Relaxed structures: Ti8PdSi2Sb4

One point defect at a time was put into Ti8PdSi2Sb4: Si vacancy; Si interstitial; O interstitial. The perfect cell has 30 atoms. Its lattice was held, and the atoms relaxed.

Ti8PdSi2Sb4 (C2), relaxed in r2SCAN:
{"group": "C2", "cell": {"a": 11.454, "b": 10.309, "c": 4.993, "beta": 115.84}, "sites": [["Pd", "2a", 0, 0, 0], ["Sb", "4c", 0.1518, 0.8482, 0.8718], ["Sb", "4c", 0.1518, 0.1518, 0.4318], ["Si", "2a", 0, 0.5, 0], ["Si", "2b", 0, 0.5, 0.5], ["Ti", "4c", 0.0792, 0.2943, 0.8337], ["Ti", "4c", 0.0792, 0.7058, 0.3245], ["Ti", "4c", 0.2057, 0.4208, 0.4603], ["Ti", "4c", 0.2058, 0.5792, 0.9511]]}

Ti8PdSi2Sb4 (started in C2), relaxed in PBEsol (doubtful: it relaxed to a cell whose proportions differ from the given one's by over 8%):
{"group": "I-42m", "cell": {"a": 10.219, "c": 4.954}, "sites": [["Pd", "2a", 0, 0, 0], ["Sb", "8i", 0.1515, 0.1515, 0.7168], ["Si", "4c", 0, 0.5, 0], ["Ti", "16j", 0.0796, 0.2936, 0.2442]]}

Ti8PdSi2Sb4 (C2), relaxed in r2SCAN+D3(BJ)-ATM:
{"group": "C2", "cell": {"a": 11.405, "b": 10.265, "c": 4.97, "beta": 115.83}, "sites": [["Pd", "2a", 0, 0, 0], ["Sb", "4c", 0.1516, 0.1516, 0.4325], ["Sb", "4c", 0.1516, 0.8484, 0.8708], ["Si", "2a", 0, 0.5, 0], ["Si", "2b", 0, 0.5, 0.5], ["Ti", "4c", 0.0794, 0.7061, 0.3245], ["Ti", "4c", 0.0795, 0.2938, 0.8346], ["Ti", "4c", 0.2061, 0.5795, 0.9511], ["Ti", "4c", 0.2062, 0.4205, 0.4613]]}

A neutral Si vacancy in Ti8PdSi2Sb4 (C2), 30-atom cell, relaxed in r2SCAN:
{"group": "C2", "cell": {"a": 11.454, "b": 10.309, "c": 9.986, "beta": 115.84}, "sites": [["Pd", "4c", 0.0003, 0.0001, 0.247], ["Sb", "4c", 0.153, 0.8472, 0.1831], ["Sb", "4c", 0.1535, 0.149, 0.4674], ["Sb", "4c", 0.1535, 0.1547, 0.967], ["Sb", "4c", 0.1543, 0.8496, 0.6903], ["Si", "2b", 0, 0.5005, 0.5], ["Si", "4c", 0.0009, 0.4997, 0.7453], ["Ti", "4c", 0.0756, 0.2969, 0.1683], ["Ti", "4c", 0.0763, 0.7023, 0.9089], ["Ti", "4c", 0.0778, 0.7084, 0.4124], ["Ti", "4c", 0.0784, 0.2921, 0.6638], ["Ti", "4c", 0.1944, 0.575, 0.2187], ["Ti", "4c", 0.1981, 0.4272, 0.9771], ["Ti", "4c", 0.2058, 0.4179, 0.4811], ["Ti", "4c", 0.208, 0.58, 0.7241]]}

A neutral Si vacancy in Ti8PdSi2Sb4 (C2), 30-atom cell, relaxed in PBEsol (doubtful: it relaxed to a cell whose proportions differ from the given one's by over 8%):
{"group": "C2", "cell": {"a": 11.357, "b": 10.219, "c": 9.909, "beta": 115.86}, "sites": [["Pd", "4c", 0.0006, 0.9999, 0.2476], ["Sb", "4c", 0.1526, 0.848, 0.1808], ["Sb", "4c", 0.153, 0.1489, 0.4692], ["Sb", "4c", 0.1534, 0.1536, 0.968], ["Sb", "4c", 0.154, 0.8497, 0.6884], ["Si", "2b", 0, 0.5004, 0.5], ["Si", "4c", 0.0001, 0.4997, 0.7466], ["Ti", "4c", 0.0759, 0.2959, 0.1679], ["Ti", "4c", 0.0765, 0.7032, 0.9088], ["Ti", "4c", 0.0783, 0.7089, 0.4117], ["Ti", "4c", 0.0789, 0.2916, 0.6657], ["Ti", "4c", 0.1965, 0.576, 0.219], ["Ti", "4c", 0.1981, 0.4263, 0.9782], ["Ti", "4c", 0.2068, 0.4177, 0.4824], ["Ti", "4c", 0.2081, 0.5803, 0.7241]]}

A neutral Si vacancy in Ti8PdSi2Sb4 (C2), 30-atom cell, relaxed in r2SCAN+D3(BJ)-ATM:
{"group": "C2", "cell": {"a": 11.405, "b": 10.265, "c": 9.94, "beta": 115.83}, "sites": [["Pd", "4c", 0.0002, 0.0003, 0.247], ["Sb", "4c", 0.1528, 0.8475, 0.1826], ["Sb", "4c", 0.1533, 0.1486, 0.4681], ["Sb", "4c", 0.1534, 0.1545, 0.9674], ["Sb", "4c", 0.1541, 0.8497, 0.6897], ["Si", "2b", 0, 0.5004, 0.5], ["Si", "4c", 0.0011, 0.4997, 0.7458], ["Ti", "4c", 0.0759, 0.2965, 0.1685], ["Ti", "4c", 0.0766, 0.703, 0.9089], ["Ti", "4c", 0.0781, 0.7087, 0.4122], ["Ti", "4c", 0.0787, 0.2916, 0.6643], ["Ti", "4c", 0.1943, 0.5752, 0.218], ["Ti", "4c", 0.1988, 0.4268, 0.9778], ["Ti", "4c", 0.206, 0.4175, 0.4811], ["Ti", "4c", 0.2085, 0.5803, 0.7238]]}

A neutral Si interstitial in Ti8PdSi2Sb4 (C2), 30-atom cell, relaxed in r2SCAN:
{"group": "C2", "cell": {"a": 11.454, "b": 10.309, "c": 9.986, "beta": 115.84}, "sites": [["Pd", "4c", 0.0069, 0.0098, 0.7734], ["Sb", "4c", 0.1485, 0.8484, 0.6881], ["Sb", "4c", 0.1513, 0.1449, 0.4663], ["Sb", "4c", 0.1632, 0.1725, 0.9735], ["Sb", "4c", 0.1754, 0.8343, 0.2363], ["Si", "2a", 0, 0.5015, 0], ["Si", "2a", 0, 0.9446, 0], ["Si", "2b", 0, 0.4982, 0.5], ["Si", "4c", 0.004, 0.5045, 0.7532], ["Ti", "4c", 0.0694, 0.2928, 0.6643], ["Ti", "4c", 0.0717, 0.7148, 0.9142], ["Ti", "4c", 0.08, 0.2976, 0.1702], ["Ti", "4c", 0.08, 0.7027, 0.4193], ["Ti", "4c", 0.1986, 0.4184, 0.4645], ["Ti", "4c", 0.2068, 0.5745, 0.2215], ["Ti", "4c", 0.2084, 0.5803, 0.7206], ["Ti", "4c", 0.2154, 0.4323, 0.9772]]}

A neutral Si interstitial in Ti8PdSi2Sb4 (C2), 30-atom cell, relaxed in PBEsol (doubtful: it relaxed to a cell whose proportions differ from the given one's by over 8%):
{"group": "C2", "cell": {"a": 11.357, "b": 10.219, "c": 9.909, "beta": 115.86}, "sites": [["Pd", "4c", 0.0065, 0.0098, 0.77], ["Sb", "4c", 0.1483, 0.8479, 0.6869], ["Sb", "4c", 0.1517, 0.1443, 0.4689], ["Sb", "4c", 0.1635, 0.1729, 0.9733], ["Sb", "4c", 0.1755, 0.8337, 0.2341], ["Si", "2a", 0, 0.5014, 0], ["Si", "2a", 0, 0.9509, 0], ["Si", "2b", 0, 0.4982, 0.5], ["Si", "4c", 0.0042, 0.5045, 0.7533], ["Ti", "4c", 0.0692, 0.2918, 0.6642], ["Ti", "4c", 0.0717, 0.7161, 0.9139], ["Ti", "4c", 0.0802, 0.7032, 0.4187], ["Ti", "4c", 0.0802, 0.2966, 0.1707], ["Ti", "4c", 0.1992, 0.4176, 0.4653], ["Ti", "4c", 0.2076, 0.5741, 0.2214], ["Ti", "4c", 0.2097, 0.5802, 0.7212], ["Ti", "4c", 0.2161, 0.4322, 0.9782]]}

A neutral Si interstitial in Ti8PdSi2Sb4 (C2), 30-atom cell, relaxed in r2SCAN+D3(BJ)-ATM:
{"group": "C2", "cell": {"a": 11.405, "b": 10.265, "c": 9.94, "beta": 115.83}, "sites": [["Pd", "4c", 0.0064, 0.0097, 0.772], ["Sb", "4c", 0.1483, 0.8484, 0.6878], ["Sb", "4c", 0.1513, 0.1448, 0.4673], ["Sb", "4c", 0.163, 0.1722, 0.9733], ["Sb", "4c", 0.175, 0.8343, 0.2351], ["Si", "2a", 0, 0.5014, 0], ["Si", "2a", 0, 0.9469, 0], ["Si", "2b", 0, 0.4982, 0.5], ["Si", "4c", 0.004, 0.5045, 0.7532], ["Ti", "4c", 0.0696, 0.2924, 0.6645], ["Ti", "4c", 0.072, 0.7152, 0.9143], ["Ti", "4c", 0.0802, 0.2971, 0.1704], ["Ti", "4c", 0.0802, 0.703, 0.4192], ["Ti", "4c", 0.199, 0.4181, 0.465], ["Ti", "4c", 0.2072, 0.5745, 0.2214], ["Ti", "4c", 0.2088, 0.5804, 0.7208], ["Ti", "4c", 0.2156, 0.432, 0.9775]]}

A neutral O interstitial in Ti8PdSi2Sb4 (C2), 30-atom cell, relaxed in r2SCAN:
31
Lattice="5.1544 5.1544 2.4964 5.1544 -5.1544 2.4964 0 0 -9.9857" pbc="T T T"
Ti 7.233 -0.927 -6.357
Ti 4.266 -2.115 -6.317
Ti 5.921 2.118 -6.325
Ti 3.035 0.777 -6.221
Sb 6.303 -3.951 -5.632
Si 5.142 -0.004 -5.046
Pd 10.192 -0.027 -5.007
Sb 6.716 3.48 -3.927
Ti 2.999 -0.766 -3.811
Ti 7.246 0.765 -3.814
Ti 4.289 2.122 -3.791
Ti 5.891 -2.065 -3.708
Sb 8.638 -1.636 -3.662
Pd 5.423 -4.847 -2.837
Si 5.081 0.042 -2.516
Sb 8.59 1.645 -1.403
Ti 4.288 -2.094 -1.312
Ti 7.195 -0.775 -1.279
Ti 5.879 2.153 -1.287
Ti 2.975 0.955 -1.192
Sb 6.71 -3.515 -1.048
Si 5.065 0.027 -0.028
Sb 8.955 -1.238 0.985
Sb 6.642 3.648 1.055
Ti 2.95 -0.845 1.151
Ti 7.194 0.867 1.214
Ti 4.158 2.128 1.166
Ti 6.014 -2.091 1.276
Si 5.108 -0.008 2.44
O 7.564 -2.663 2.549
Sb 8.719 1.56 3.547

A neutral O interstitial in Ti8PdSi2Sb4 (C2), 30-atom cell, relaxed in PBEsol (doubtful: it relaxed to a cell whose proportions differ from the given one's by over 8%):
31
Lattice="5.1095 5.1095 2.4771 5.1095 -5.1095 2.4771 0 0 -9.9085" pbc="T T T"
Ti 4.231 -2.104 -6.274
Ti 7.18 -0.914 -6.306
Ti 5.872 2.112 -6.285
Ti 3 0.775 -6.165
Sb 6.247 -3.918 -5.585
Si 5.101 -0.002 -5.009
Pd 10.107 -0.03 -4.975
Sb 6.657 3.452 -3.907
Ti 2.963 -0.76 -3.792
Ti 7.194 0.763 -3.789
Ti 4.251 2.112 -3.754
Ti 5.845 -2.054 -3.676
Sb 8.568 -1.617 -3.617
Pd 5.356 -4.824 -2.796
Si 5.038 0.041 -2.501
Sb 8.521 1.63 -1.407
Ti 4.248 -2.087 -1.311
Ti 7.143 -0.769 -1.264
Ti 5.833 2.137 -1.284
Ti 2.942 0.946 -1.184
Sb 6.649 -3.484 -1.036
Si 5.023 0.022 -0.031
Sb 8.87 -1.233 1.032
Sb 6.589 3.62 1.027
Ti 2.916 -0.84 1.136
Ti 7.135 0.865 1.197
Ti 4.123 2.124 1.156
Ti 5.962 -2.08 1.272
Si 5.058 -0.002 2.419
O 7.49 -2.65 2.54
Sb 8.643 1.549 3.509

A neutral O interstitial in Ti8PdSi2Sb4 (C2), 30-atom cell, relaxed in r2SCAN+D3(BJ)-ATM:
31
Lattice="5.1326 5.1326 2.4849 5.1326 -5.1326 2.4849 0 0 -9.9396" pbc="T T T"
Ti 4.246 -2.109 -6.291
Ti 7.207 -0.92 -6.323
Ti 5.899 2.113 -6.299
Ti 3.018 0.778 -6.19
Sb 6.279 -3.932 -5.611
Si 5.12 -0.003 -5.023
Pd 10.151 -0.027 -4.987
Sb 6.685 3.469 -3.912
Ti 2.982 -0.765 -3.796
Ti 7.22 0.765 -3.801
Ti 4.27 2.118 -3.769
Ti 5.87 -2.06 -3.69
Sb 8.605 -1.625 -3.64
Pd 5.387 -4.838 -2.813
Si 5.061 0.042 -2.507
Sb 8.557 1.637 -1.402
Ti 4.268 -2.09 -1.309
Ti 7.171 -0.773 -1.271
Ti 5.857 2.147 -1.284
Ti 2.96 0.947 -1.189
Sb 6.679 -3.502 -1.043
Si 5.044 0.027 -0.029
Sb 8.913 -1.238 1.004
Sb 6.615 3.634 1.044
Ti 2.934 -0.844 1.143
Ti 7.167 0.866 1.206
Ti 4.144 2.126 1.163
Ti 5.985 -2.085 1.269
Si 5.085 -0.006 2.429
O 7.527 -2.658 2.543
Sb 8.684 1.553 3.527
